Relaxed structures from a DFT study of interstitial O at the coincidence interface of Al3Sc(111) with Ru(0001)

They can include metastable forms and reference structures, such as a clean host or a free molecule. Learned potentials proposed many of the starting structures, and made any amorphous part.

A periodic cell (Al54ORu52Sc18), relaxed in r2SCAN with the first 25 atoms held:
125
Lattice="8.6688 5.0049 0 -8.6688 5.0049 0 0 0 22.5399" pbc="T T T"
Ru -1.45 5.388 18.533
Ru 0.716 7.213 18.533
Ru -1.947 8.177 18.533
Ru -0.723 2.644 18.589
Ru -3.371 3.463 18.593
Ru 3.981 3.914 18.589
Ru -5.94 4.21 18.589
Ru 1.167 4.574 18.629
Ru 6.015 5.798 18.593
Ru -3.961 6.318 18.629
Ru 3.344 6.512 18.593
Ru 0.113 9.886 18.629
Ru 1.996 1.921 18.665
Al 3.461 2.65 20.705
Al -2.259 2.723 20.696
Al 0.632 2.825 20.705
Al 4.818 5.204 20.696
Al -6.774 5.293 20.705
Al 3.428 7.845 20.696
Al -0.73 5.262 20.84
Al -2.417 7.616 20.84
Al 0.465 7.9 20.84
Sc -3.724 5.145 20.895
Sc 7.648 5.263 20.895
Sc 2.064 5.365 20.895
Al 0.551 1.111 0.632
Al 1.999 3.599 0.635
Sc 4.861 3.605 0.647
Al -5.235 6.107 0.633
Sc 2.005 8.632 0.647
Al -3.778 3.583 0.663
Sc -0.882 3.588 0.651
Al -2.319 6.097 0.669
Al 0.549 6.133 0.667
Al 3.456 6.127 0.659
Al 6.307 6.115 0.661
Al -0.916 8.596 0.67
Sc 1.993 1.949 2.997
Al -0.894 1.956 3.017
Al -2.332 4.447 3.024
Al 0.548 4.447 3.014
Al 6.318 4.448 3.021
Al -5.237 4.45 3.012
Al 3.439 4.453 3.011
Al -3.788 6.956 3.009
Sc -0.896 6.953 3.01
Al 1.993 6.966 3.022
Sc 4.884 6.955 3.008
Al 0.545 9.46 3.008
Al -2.347 2.807 5.381
Al 0.544 2.801 5.381
Al 3.45 2.816 5.358
Al -6.692 5.271 5.357
Sc -3.798 5.301 5.38
Al -0.908 5.287 5.368
Sc 1.991 5.295 5.384
Al 4.885 5.311 5.37
Sc 7.769 5.31 5.384
Al -2.341 7.813 5.357
Al 0.548 7.798 5.36
Al 3.433 7.791 5.368
Al -5.287 6.153 7.634
Al 0.537 1.138 7.748
Al -3.83 3.625 7.728
Al 2.021 3.647 7.743
Sc 4.954 3.7 7.708
Al 0.543 6.11 7.728
Al 3.444 6.111 7.747
Al -2.356 6.171 7.706
Al 6.332 6.195 7.749
Sc 1.938 8.549 7.718
Al -0.888 8.682 7.727
Sc -0.93 3.677 7.756
O -5.011 5.933 9.42
Sc -0.927 6.994 10.016
Sc 1.962 1.978 10.104
Sc 4.836 7.032 10.087
Al -0.918 2.256 10.237
Al 3.67 4.345 10.193
Al 0.526 4.461 10.238
Al -2.523 4.619 10.216
Al 6.556 4.646 10.175
Al 1.939 6.714 10.186
Al -3.778 7.053 10.24
Al 0.538 9.464 10.228
Al -5.507 4.352 10.277
Ru -1.138 1.035 12.326
Ru 0.843 3.046 12.339
Ru 2.812 5.08 12.342
Ru -7.05 5.357 12.34
Ru 0.227 5.814 12.322
Ru -2.456 6.472 12.293
Ru -0.48 8.447 12.318
Ru 3.536 2.387 12.373
Ru -1.782 3.745 12.39
Ru 5.496 4.218 12.356
Ru -4.336 4.552 12.397
Ru 2.299 7.733 12.391
Ru 4.891 6.907 12.553
Ru 1.996 1.916 14.448
Ru 1.299 4.583 14.433
Ru -1.335 5.364 14.415
Ru -4.016 6.181 14.432
Ru 0.673 7.318 14.419
Ru -2.016 8.064 14.408
Ru 0.033 9.983 14.439
Ru -0.658 2.628 14.45
Ru -3.311 3.457 14.514
Ru 3.957 3.868 14.454
Ru -5.973 4.252 14.458
Ru 6.022 5.724 14.48
Ru 3.302 6.534 14.492
Ru -1.07 1.104 16.524
Ru 3.535 2.326 16.524
Ru 0.875 3.046 16.526
Ru -1.768 3.829 16.52
Ru 5.542 4.226 16.515
Ru -4.437 4.671 16.528
Ru 2.824 4.979 16.524
Ru -7.089 5.388 16.526
Ru 0.194 5.75 16.473
Ru -2.454 6.567 16.471
Ru 4.889 6.909 16.521
Ru 2.226 7.706 16.52
Ru -0.424 8.449 16.473

A periodic cell (Al54ORu52Sc18), relaxed in r2SCAN with the first 25 atoms held:
125
Lattice="8.6688 5.0049 0 -8.6688 5.0049 0 0 0 22.5399" pbc="T T T"
Ru -1.45 5.388 18.533
Ru 0.716 7.213 18.533
Ru -1.947 8.177 18.533
Ru -0.723 2.644 18.589
Ru -3.371 3.463 18.593
Ru 3.981 3.914 18.589
Ru -5.94 4.21 18.589
Ru 1.167 4.574 18.629
Ru 6.015 5.798 18.593
Ru -3.961 6.318 18.629
Ru 3.344 6.512 18.593
Ru 0.113 9.886 18.629
Ru 1.996 1.921 18.665
Al 3.461 2.65 20.705
Al -2.259 2.723 20.696
Al 0.632 2.825 20.705
Al 4.818 5.204 20.696
Al -6.774 5.293 20.705
Al 3.428 7.845 20.696
Al -0.73 5.262 20.84
Al -2.417 7.616 20.84
Al 0.465 7.9 20.84
Sc -3.724 5.145 20.895
Sc 7.648 5.263 20.895
Sc 2.064 5.365 20.895
Al 0.543 1.123 0.628
Sc -0.891 3.6 0.649
Al 1.99 3.611 0.633
Sc 4.852 3.616 0.645
Al -5.243 6.117 0.629
Sc 1.994 8.645 0.645
Al -3.788 3.595 0.667
Al -2.328 6.109 0.668
Al 0.54 6.144 0.666
Al 3.447 6.141 0.657
Al 6.299 6.127 0.659
Al -0.925 8.607 0.67
Al -0.911 1.976 3.012
Sc 1.976 1.968 2.989
Al -5.248 4.473 3.006
Al -2.347 4.464 3.025
Al 0.533 4.468 3.011
Al 3.426 4.468 3.011
Al 6.305 4.466 3.016
Al -3.803 6.974 3.008
Sc -0.912 6.973 3.01
Al 1.979 6.987 3.018
Sc 4.87 6.973 3.007
Al 0.532 9.478 3.004
Al 3.403 7.844 5.35
Al -2.368 2.828 5.383
Al 0.523 2.833 5.37
Al 3.417 2.816 5.36
Al -6.703 5.33 5.359
Sc -3.811 5.326 5.38
Al -0.917 5.311 5.364
Sc 1.978 5.325 5.38
Al 4.871 5.313 5.365
Sc 7.75 5.336 5.378
Al -2.365 7.831 5.358
Al 0.527 7.834 5.354
Al 3.458 6.205 7.643
Al 0.498 1.196 7.746
Sc 4.911 3.618 7.709
Al -3.863 3.684 7.741
Al 1.987 3.657 7.714
Al -5.261 6.145 7.74
Al -2.383 6.165 7.722
Al 0.529 6.184 7.706
Al 6.302 6.197 7.743
Al -0.927 8.711 7.724
Sc 1.907 8.706 7.704
Sc -0.938 3.71 7.754
O 3.282 5.939 9.449
Sc -0.926 7.024 10.002
Sc 1.994 2.031 10.052
Sc 4.889 7.123 10.113
Al -0.871 2.242 10.221
Al -5.549 4.404 10.235
Al 0.502 4.471 10.238
Al 6.495 4.633 10.151
Al -2.525 4.68 10.208
Al 1.867 6.839 10.214
Al -3.795 7.016 10.229
Al 0.468 9.574 10.232
Al 3.683 4.343 10.309
Ru -1.151 1.022 12.303
Ru 0.844 3.029 12.341
Ru -4.328 4.58 12.335
Ru -7.049 5.363 12.338
Ru 0.259 5.814 12.313
Ru -2.425 6.477 12.304
Ru -0.456 8.432 12.311
Ru 3.544 2.34 12.351
Ru -1.768 3.743 12.361
Ru 5.479 4.218 12.358
Ru 2.31 7.721 12.417
Ru 2.806 5.005 12.461
Ru 4.878 6.881 12.537
Ru -0.665 2.621 14.44
Ru -1.332 5.356 14.412
Ru -4.007 6.173 14.432
Ru 0.676 7.312 14.424
Ru -2.003 8.06 14.409
Ru 0.036 9.978 14.426
Ru 1.995 1.908 14.453
Ru -3.317 3.464 14.482
Ru 3.966 3.837 14.466
Ru -5.958 4.258 14.454
Ru 1.275 4.565 14.464
Ru 6.024 5.72 14.475
Ru 3.306 6.526 14.513
Ru -1.069 1.101 16.521
Ru 3.536 2.313 16.526
Ru 0.868 3.032 16.531
Ru -1.774 3.824 16.515
Ru 5.546 4.223 16.518
Ru -4.429 4.665 16.525
Ru 2.823 4.968 16.533
Ru -7.089 5.383 16.525
Ru 0.188 5.751 16.479
Ru -2.452 6.563 16.471
Ru 4.898 6.913 16.518
Ru 2.228 7.708 16.522
Ru -0.421 8.451 16.474

A periodic cell (Al54ORu52Sc18), relaxed in r2SCAN with the first 25 atoms held:
125
Lattice="8.6688 5.0049 0 -8.6688 5.0049 0 0 0 22.5399" pbc="T T T"
Ru -1.45 5.388 18.533
Ru 0.716 7.213 18.533
Ru -1.947 8.177 18.533
Ru -0.723 2.644 18.589
Ru -3.371 3.463 18.593
Ru 3.981 3.914 18.589
Ru -5.94 4.21 18.589
Ru 1.167 4.574 18.629
Ru 6.015 5.798 18.593
Ru -3.961 6.318 18.629
Ru 3.344 6.512 18.593
Ru 0.113 9.886 18.629
Ru 1.996 1.921 18.665
Al 3.461 2.65 20.705
Al -2.259 2.723 20.696
Al 0.632 2.825 20.705
Al 4.818 5.204 20.696
Al -6.774 5.293 20.705
Al 3.428 7.845 20.696
Al -0.73 5.262 20.84
Al -2.417 7.616 20.84
Al 0.465 7.9 20.84
Sc -3.724 5.145 20.895
Sc 7.648 5.263 20.895
Sc 2.064 5.365 20.895
Al 0.575 1.045 0.629
Sc -0.862 3.522 0.648
Al 2.019 3.536 0.629
Al -5.216 6.042 0.642
Sc 2.03 8.563 0.647
Al -3.757 3.52 0.654
Sc 4.88 3.536 0.653
Al -2.295 6.036 0.669
Al 6.324 6.047 0.669
Al 0.564 6.069 0.677
Al 3.476 6.06 0.664
Al -0.895 8.533 0.668
Al -0.86 1.846 2.998
Sc 2.025 1.843 2.998
Al -5.202 4.343 3.016
Al -2.302 4.346 3.021
Al 0.576 4.343 3.015
Al 3.465 4.34 3.01
Al 6.341 4.333 3.019
Al -3.758 6.843 3.02
Sc 4.915 6.845 3.008
Sc -0.867 6.853 3.03
Al 2.025 6.855 3.03
Al 0.591 9.347 2.997
Al -2.267 2.682 5.321
Sc 7.846 5.144 5.326
Al 0.59 2.649 5.375
Al 3.485 2.638 5.38
Al -6.627 5.137 5.37
Sc -3.746 5.137 5.398
Al -0.859 5.143 5.382
Sc 2.033 5.131 5.385
Al 4.931 5.126 5.372
Al 0.602 7.641 5.376
Al 3.475 7.631 5.385
Al -2.299 7.659 5.415
Al 6.403 6.032 7.516
Al 0.575 0.962 7.719
Al -5.19 5.891 7.74
Al 3.484 5.919 7.737
Sc 1.991 8.432 7.743
Al -3.777 3.362 7.769
Al 2.049 3.423 7.763
Sc 4.913 3.424 7.777
Sc -0.866 3.491 7.768
Al -2.348 5.931 7.773
Al 0.645 5.91 7.752
Al -0.86 8.487 7.827
O 6.491 4.698 8.778
Sc 5.214 6.374 10.01
Sc 2.044 1.654 10.068
Sc -0.82 6.495 10.073
Al -5.316 3.95 10.213
Al -2.651 4.224 10.16
Al 0.879 4.297 10.248
Al 2.168 6.542 10.211
Al -3.788 6.625 10.239
Al 3.651 4.005 10.295
Al 0.708 9.097 10.284
Al -0.735 2.28 10.363
Al 6.609 3.889 10.41
Ru -4.367 4.723 12.311
Ru 2.818 5.085 12.343
Ru 0.261 5.789 12.34
Ru -2.427 6.608 12.343
Ru -1.192 1.07 12.375
Ru 3.529 2.353 12.353
Ru 0.852 3.02 12.37
Ru -1.739 3.869 12.393
Ru 5.412 4.345 12.401
Ru -7.118 5.368 12.352
Ru 4.826 7.032 12.413
Ru 2.195 7.772 12.375
Ru -0.485 8.466 12.364
Ru -0.682 2.658 14.448
Ru -5.973 4.28 14.442
Ru 1.293 4.599 14.448
Ru -8.649 5.009 14.446
Ru -1.341 5.417 14.427
Ru -4.013 6.222 14.445
Ru 0.658 7.318 14.441
Ru -2.04 8.128 14.442
Ru 1.996 1.921 14.461
Ru -3.331 3.512 14.451
Ru 3.932 3.869 14.463
Ru 5.967 5.806 14.466
Ru 3.306 6.565 14.461
Ru -1.091 1.123 16.521
Ru 3.53 2.337 16.534
Ru 0.868 3.055 16.525
Ru -1.789 3.846 16.513
Ru 5.526 4.266 16.517
Ru -4.437 4.682 16.518
Ru 2.824 5.001 16.522
Ru -7.093 5.397 16.528
Ru 0.188 5.757 16.483
Ru -2.463 6.591 16.486
Ru 4.875 6.952 16.51
Ru 2.23 7.715 16.512
Ru -0.427 8.467 16.481

A periodic cell (Al54ORu52Sc18), relaxed in r2SCAN with the first 25 atoms held:
125
Lattice="8.6688 5.0049 0 -8.6688 5.0049 0 0 0 22.5399" pbc="T T T"
Ru -1.45 5.388 18.533
Ru 0.716 7.213 18.533
Ru -1.947 8.177 18.533
Ru -0.723 2.644 18.589
Ru -3.371 3.463 18.593
Ru 3.981 3.914 18.589
Ru -5.94 4.21 18.589
Ru 1.167 4.574 18.629
Ru 6.015 5.798 18.593
Ru -3.961 6.318 18.629
Ru 3.344 6.512 18.593
Ru 0.113 9.886 18.629
Ru 1.996 1.921 18.665
Al 3.461 2.65 20.705
Al -2.259 2.723 20.696
Al 0.632 2.825 20.705
Al 4.818 5.204 20.696
Al -6.774 5.293 20.705
Al 3.428 7.845 20.696
Al -0.73 5.262 20.84
Al -2.417 7.616 20.84
Al 0.465 7.9 20.84
Sc -3.724 5.145 20.895
Sc 7.648 5.263 20.895
Sc 2.064 5.365 20.895
Al 0.549 1.068 0.632
Sc -0.888 3.543 0.647
Al 1.994 3.559 0.631
Al -5.243 6.063 0.633
Sc 1.999 8.587 0.646
Al -3.786 3.539 0.655
Sc 4.855 3.56 0.652
Al -2.32 6.056 0.666
Al 0.544 6.087 0.672
Al 3.451 6.081 0.664
Al 6.301 6.069 0.664
Al -0.922 8.555 0.668
Al -0.904 1.883 3.012
Sc 1.986 1.877 3
Al -5.256 4.37 3.009
Al -2.344 4.373 3.012
Al 0.541 4.373 3.013
Al 3.429 4.378 3.018
Al 6.302 4.37 3.028
Al -3.802 6.882 3.007
Sc -0.909 6.881 3.015
Al 1.988 6.886 3.018
Sc 4.874 6.88 3.008
Al 0.536 9.388 3.001
Al 0.58 7.7 5.324
Al -2.351 2.71 5.361
Al 0.541 2.694 5.378
Al 3.439 2.7 5.381
Al -6.703 5.194 5.378
Sc -3.829 5.182 5.354
Al -0.915 5.177 5.353
Sc 1.981 5.191 5.394
Al 4.87 5.189 5.384
Sc 7.754 5.215 5.369
Al -2.358 7.692 5.386
Al 3.43 7.685 5.38
Al -0.825 8.493 7.565
Al -3.834 3.52 7.734
Sc -0.908 3.547 7.728
Al -2.412 5.912 7.671
Al -5.268 6.012 7.742
Al 0.512 6.017 7.719
Al 6.271 6.145 7.701
Sc 1.971 8.49 7.748
Al 0.463 0.999 7.779
Al 2.001 3.533 7.753
Sc 4.919 3.494 7.776
Al 3.416 5.97 7.77
O -1.92 8.53 8.992
Sc -1 6.906 10.009
Sc 1.932 1.872 10.056
Al -2.537 4.462 10.146
Sc 4.822 6.849 10.087
Al -0.915 2.185 10.227
Al -5.426 4.257 10.188
Al 0.514 4.39 10.234
Al 1.918 6.634 10.208
Al 3.667 4.175 10.284
Al -3.945 6.657 10.312
Al 0.686 9.313 10.305
Al 6.636 4.678 10.35
Ru 0.841 3.04 12.336
Ru -4.331 4.648 12.317
Ru 0.246 5.834 12.306
Ru -2.415 6.538 12.312
Ru -0.489 8.471 12.322
Ru -1.139 1.083 12.378
Ru 3.506 2.382 12.351
Ru -1.752 3.801 12.374
Ru 5.46 4.277 12.394
Ru 2.826 5.114 12.355
Ru -7.051 5.389 12.36
Ru 2.288 7.766 12.366
Ru 4.889 6.944 12.548
Ru -5.958 4.276 14.445
Ru 1.297 4.6 14.432
Ru -8.626 4.995 14.44
Ru -1.325 5.392 14.411
Ru -4.01 6.207 14.436
Ru 0.677 7.328 14.415
Ru -2.02 8.092 14.418
Ru 1.997 1.937 14.459
Ru -0.659 2.656 14.454
Ru -3.315 3.5 14.485
Ru 3.946 3.874 14.461
Ru 6.008 5.758 14.495
Ru 3.307 6.558 14.491
Ru -1.068 1.117 16.526
Ru 3.537 2.334 16.528
Ru 0.874 3.059 16.529
Ru -1.773 3.845 16.518
Ru 5.537 4.239 16.521
Ru -4.434 4.684 16.523
Ru 2.824 4.991 16.525
Ru -7.084 5.397 16.528
Ru 0.195 5.762 16.473
Ru -2.452 6.578 16.474
Ru 4.888 6.937 16.519
Ru 2.227 7.719 16.517
Ru -0.419 8.459 16.473

A periodic cell (Al54ORu52Sc18), relaxed in r2SCAN with the first 25 atoms held:
125
Lattice="8.6688 5.0049 0 -8.6688 5.0049 0 0 0 22.5399" pbc="T T T"
Ru -1.45 5.388 18.533
Ru 0.716 7.213 18.533
Ru -1.947 8.177 18.533
Ru -0.723 2.644 18.589
Ru -3.371 3.463 18.593
Ru 3.981 3.914 18.589
Ru -5.94 4.21 18.589
Ru 1.167 4.574 18.629
Ru 6.015 5.798 18.593
Ru -3.961 6.318 18.629
Ru 3.344 6.512 18.593
Ru 0.113 9.886 18.629
Ru 1.996 1.921 18.665
Al 3.461 2.65 20.705
Al -2.259 2.723 20.696
Al 0.632 2.825 20.705
Al 4.818 5.204 20.696
Al -6.774 5.293 20.705
Al 3.428 7.845 20.696
Al -0.73 5.262 20.84
Al -2.417 7.616 20.84
Al 0.465 7.9 20.84
Sc -3.724 5.145 20.895
Sc 7.648 5.263 20.895
Sc 2.064 5.365 20.895
Al 0.562 1.128 0.627
Al 2.008 3.615 0.636
Sc 4.87 3.621 0.645
Al -5.226 6.123 0.633
Al -3.769 3.599 0.667
Sc -0.873 3.603 0.65
Al -2.308 6.113 0.668
Al 0.557 6.149 0.667
Al 3.463 6.144 0.655
Al 6.315 6.129 0.66
Al -0.907 8.611 0.673
Sc 2.014 8.648 0.652
Al -0.882 1.976 3.008
Sc 2.005 1.972 2.998
Al -5.227 4.476 3.019
Al -2.312 4.47 3.021
Al 0.562 4.476 3.016
Al 3.453 4.48 3.007
Al 6.323 4.47 3.021
Al -3.771 6.979 2.998
Sc -0.879 6.982 3.018
Al 2.008 6.989 3.026
Sc 4.895 6.982 3.009
Al 0.562 9.48 3.012
Al 3.481 2.866 5.321
Al -2.311 2.834 5.365
Al 0.554 2.843 5.365
Al -6.664 5.345 5.399
Sc -3.757 5.328 5.357
Al -0.876 5.33 5.376
Sc 2.018 5.332 5.391
Sc 7.78 5.329 5.367
Al 4.907 5.35 5.375
Al -2.323 7.838 5.37
Al 0.588 7.848 5.379
Al 3.448 7.84 5.383
Al -5.177 6.259 7.576
Al 0.464 1.229 7.711
Al -3.72 3.603 7.679
Al 2.038 3.659 7.734
Sc 4.958 3.7 7.727
Al 0.6 6.164 7.737
Al 6.368 6.214 7.733
Al -0.853 8.694 7.733
Sc -0.894 3.729 7.755
Al -2.368 6.173 7.752
Al 3.464 6.165 7.755
Sc 2.006 8.688 7.789
O -5.659 5.304 9.009
Sc 2.069 1.938 10.041
Sc -0.838 6.983 10.03
Sc 4.923 7.039 10.085
Al -0.841 2.286 10.246
Al 3.632 4.385 10.159
Al 0.642 4.461 10.237
Al 6.498 4.627 10.153
Al -2.582 4.68 10.228
Al 2.011 6.717 10.174
Al -3.63 7.229 10.294
Al 0.39 9.59 10.316
Al -5.59 4.237 10.439
Ru -1.163 1.022 12.302
Ru 3.541 2.326 12.322
Ru 0.839 3.014 12.325
Ru 2.806 5.068 12.33
Ru -7.065 5.362 12.344
Ru 0.226 5.804 12.322
Ru -2.423 6.471 12.331
Ru -1.789 3.733 12.375
Ru 5.482 4.196 12.354
Ru -4.318 4.586 12.395
Ru 2.26 7.7 12.413
Ru -0.5 8.424 12.361
Ru 4.883 6.887 12.547
Ru 1.997 1.91 14.444
Ru -0.661 2.62 14.439
Ru 3.945 3.846 14.437
Ru 1.294 4.57 14.428
Ru -1.331 5.346 14.422
Ru -4.023 6.181 14.441
Ru 0.661 7.303 14.436
Ru -2.026 8.064 14.426
Ru 0.026 9.981 14.444
Ru -3.319 3.447 14.502
Ru -5.974 4.249 14.458
Ru 6.014 5.72 14.482
Ru 3.298 6.521 14.49
Ru -1.073 1.103 16.522
Ru 3.532 2.324 16.525
Ru 0.871 3.04 16.524
Ru -1.772 3.82 16.518
Ru 5.532 4.223 16.517
Ru -4.438 4.666 16.528
Ru 2.823 4.97 16.522
Ru -7.089 5.385 16.526
Ru 0.195 5.739 16.477
Ru -2.456 6.561 16.476
Ru 4.885 6.907 16.521
Ru 2.227 7.702 16.523
Ru -0.426 8.448 16.479

A periodic cell (Al54ORu52Sc18), relaxed in r2SCAN with the first 25 atoms held:
125
Lattice="8.6688 5.0049 0 -8.6688 5.0049 0 0 0 22.5399" pbc="T T T"
Ru -1.45 5.388 18.533
Ru 0.716 7.213 18.533
Ru -1.947 8.177 18.533
Ru -0.723 2.644 18.589
Ru -3.371 3.463 18.593
Ru 3.981 3.914 18.589
Ru -5.94 4.21 18.589
Ru 1.167 4.574 18.629
Ru 6.015 5.798 18.593
Ru -3.961 6.318 18.629
Ru 3.344 6.512 18.593
Ru 0.113 9.886 18.629
Ru 1.996 1.921 18.665
Al 3.461 2.65 20.705
Al -2.259 2.723 20.696
Al 0.632 2.825 20.705
Al 4.818 5.204 20.696
Al -6.774 5.293 20.705
Al 3.428 7.845 20.696
Al -0.73 5.262 20.84
Al -2.417 7.616 20.84
Al 0.465 7.9 20.84
Sc -3.724 5.145 20.895
Sc 7.648 5.263 20.895
Sc 2.064 5.365 20.895
Al 0.554 1.085 0.636
Al 2.004 3.575 0.635
Sc 4.864 3.579 0.646
Al -5.235 6.082 0.633
Al -3.773 3.561 0.664
Sc -0.878 3.563 0.652
Al -2.315 6.072 0.668
Al 0.552 6.109 0.666
Al 3.46 6.102 0.665
Al 6.308 6.092 0.662
Al -0.912 8.574 0.669
Sc 2.009 8.606 0.651
Al -0.887 1.913 3.016
Sc 1.998 1.903 3
Al -5.23 4.409 3.015
Al -2.32 4.407 3.035
Al 0.56 4.405 3.012
Al 3.455 4.404 3.014
Al 6.328 4.407 3.015
Al -3.782 6.909 3.005
Sc -0.879 6.907 3.008
Al 2.004 6.922 3.026
Sc 4.894 6.918 3.016
Al 0.557 9.411 3.021
Al -2.364 7.762 5.285
Al 3.439 2.733 5.37
Al -2.329 2.751 5.392
Al 0.551 2.751 5.373
Al -6.678 5.222 5.379
Sc -3.791 5.239 5.395
Sc 2.014 5.228 5.377
Al 4.894 5.247 5.376
Al -0.888 5.26 5.398
Sc 7.779 5.253 5.391
Al 0.538 7.724 5.4
Al 3.435 7.732 5.38
Al 0.563 1.115 7.748
Al 2.037 3.567 7.75
Sc 4.913 3.559 7.71
Sc 1.999 8.519 7.748
Al -3.824 3.515 7.757
Sc -0.89 3.593 7.76
Al -2.423 5.927 7.754
Al -5.218 6.021 7.778
Al 0.659 5.992 7.75
Al 3.48 6.025 7.755
Al 6.38 6.089 7.783
Al -0.793 8.74 7.757
O -2.028 7.577 8.435
Sc 1.978 1.895 10.065
Sc -0.885 6.896 10.069
Sc 4.894 6.875 10.106
Al -5.474 4.241 10.223
Al 3.725 4.188 10.25
Al 0.61 4.405 10.243
Al -2.526 4.498 10.172
Al 2.012 6.638 10.196
Al 0.599 9.388 10.21
Al -0.859 2.235 10.267
Al 6.696 4.702 10.314
Al -3.935 6.662 10.356
Ru 0.835 3.03 12.344
Ru -4.339 4.624 12.328
Ru 2.827 5.092 12.328
Ru -7.074 5.37 12.331
Ru 0.245 5.802 12.313
Ru -2.413 6.518 12.324
Ru -0.502 8.481 12.311
Ru -1.158 1.081 12.385
Ru 3.503 2.373 12.361
Ru -1.769 3.785 12.392
Ru 5.479 4.253 12.364
Ru 2.274 7.75 12.371
Ru 4.875 6.934 12.555
Ru -5.969 4.269 14.441
Ru 1.304 4.592 14.432
Ru -8.631 4.987 14.436
Ru -1.33 5.376 14.418
Ru -4.014 6.195 14.437
Ru 0.667 7.325 14.413
Ru -2.022 8.083 14.413
Ru 1.991 1.918 14.455
Ru -0.664 2.654 14.466
Ru -3.321 3.49 14.493
Ru 3.951 3.873 14.454
Ru 6 5.742 14.491
Ru 3.294 6.543 14.488
Ru -1.072 1.112 16.525
Ru 3.534 2.332 16.525
Ru 0.875 3.053 16.528
Ru -1.777 3.839 16.522
Ru 5.535 4.231 16.522
Ru -4.439 4.678 16.525
Ru 2.824 4.985 16.525
Ru -7.089 5.39 16.527
Ru 0.196 5.756 16.473
Ru -2.454 6.575 16.474
Ru 4.881 6.928 16.519
Ru 2.223 7.715 16.515
Ru -0.423 8.455 16.472

A slab (Al54ORu52Sc18), relaxed in r2SCAN with the first 25 atoms held:
125
Lattice="8.6688 5.0049 0 -8.6688 5.0049 0 0 0 33.41" pbc="T T F"
Ru -1.451 5.388 12.631
Ru 0.715 7.212 12.631
Ru -1.948 8.176 12.631
Ru -0.724 2.643 12.686
Ru -3.372 3.462 12.69
Ru 3.98 3.913 12.686
Ru -5.941 4.21 12.686
Ru 1.166 4.573 12.726
Ru 6.014 5.797 12.69
Ru -3.962 6.317 12.726
Ru 3.343 6.512 12.69
Ru 0.112 9.886 12.726
Ru 1.995 1.92 12.762
Al 3.46 2.649 14.802
Al -2.259 2.723 14.794
Al 0.631 2.825 14.802
Al 4.817 5.203 14.794
Al -6.775 5.292 14.802
Al 3.427 7.845 14.794
Al -0.731 5.261 14.937
Al -2.418 7.616 14.937
Al 0.465 7.899 14.937
Sc -3.725 5.145 14.993
Sc 7.647 5.262 14.993
Sc 2.063 5.365 14.993
Ru -1.111 1.146 6.503
Ru 3.548 2.308 6.501
Ru 0.882 3.063 6.5
Ru -1.789 3.835 6.504
Ru 5.547 4.231 6.503
Ru -4.45 4.615 6.503
Ru 2.883 4.991 6.503
Ru -7.111 5.382 6.5
Ru 0.207 5.763 6.499
Ru -2.447 6.547 6.5
Ru 4.885 6.921 6.504
Ru 2.225 7.691 6.504
Ru -0.44 8.453 6.5
Ru 1.996 1.917 8.514
Ru -0.673 2.674 8.517
Ru -3.346 3.463 8.523
Ru 3.986 3.85 8.519
Ru -5.994 4.233 8.517
Ru 1.317 4.597 8.515
Ru -1.354 5.377 8.507
Ru 6.005 5.769 8.523
Ru -4.012 6.169 8.516
Ru 3.328 6.527 8.523
Ru 0.674 7.295 8.507
Ru -2.001 8.094 8.507
Ru 0.014 9.999 8.514
Ru -1.085 1.122 10.612
Ru 3.532 2.323 10.616
Ru 0.874 3.05 10.616
Ru -1.798 3.832 10.608
Ru 5.548 4.246 10.609
Ru -4.445 4.656 10.613
Ru 2.841 4.984 10.613
Ru -7.094 5.39 10.616
Ru 0.192 5.745 10.581
Ru -2.46 6.573 10.58
Ru 4.884 6.924 10.595
Ru 2.233 7.689 10.608
Ru -0.419 8.456 10.58
Al 0.55 1.096 17.282
Al -3.779 3.567 17.306
Sc -0.881 3.573 17.295
Al 1.998 3.584 17.283
Sc 4.859 3.588 17.295
Al -5.236 6.093 17.283
Al -2.321 6.082 17.32
Al 0.548 6.118 17.318
Al 3.453 6.112 17.308
Al 6.306 6.099 17.308
Al -0.917 8.581 17.317
Sc 2.002 8.617 17.298
Al -0.895 1.927 19.67
Sc 1.993 1.925 19.651
Al -5.234 4.427 19.666
Al -2.332 4.42 19.68
Al 0.549 4.428 19.666
Al 3.439 4.426 19.67
Al 6.316 4.42 19.679
Al -3.788 6.929 19.669
Sc -0.898 6.929 19.671
Al 1.991 6.943 19.682
Sc 4.882 6.93 19.658
Al 0.546 9.432 19.67
Al -2.341 2.758 22.031
Al 0.544 2.76 22.027
Al 3.435 2.764 22.027
Al -6.678 5.262 22.025
Sc -3.79 5.264 22.04
Al -0.903 5.263 22.045
Sc 1.983 5.267 22.044
Al 4.878 5.262 22.034
Sc 7.768 5.256 22.045
Al -2.344 7.763 22.042
Al 0.541 7.764 22.043
Al 3.435 7.767 22.028
Al 0.529 1.07 24.406
Al -3.773 3.63 24.424
Sc -0.902 3.563 24.37
Al 1.972 3.626 24.424
Sc 4.847 3.61 24.368
Al -5.2 6.099 24.425
Al 3.407 6.101 24.406
Al 6.337 6.073 24.429
Sc 2.012 8.617 24.369
Al -2.365 6.088 24.46
Al 0.563 6.091 24.483
Al -0.9 8.626 24.478
Sc 1.984 1.916 26.693
Sc 4.859 6.946 26.696
Al 0.533 4.378 26.839
Al -5.153 4.485 26.815
Al 6.259 4.454 26.842
Sc -0.875 6.956 26.831
Al -0.911 1.862 26.908
Al -2.365 4.431 26.914
Al 3.363 4.468 26.91
Al -3.805 6.925 26.917
Al 2.04 6.912 26.957
Al 0.54 9.503 26.958
O 0.694 7.864 27.738
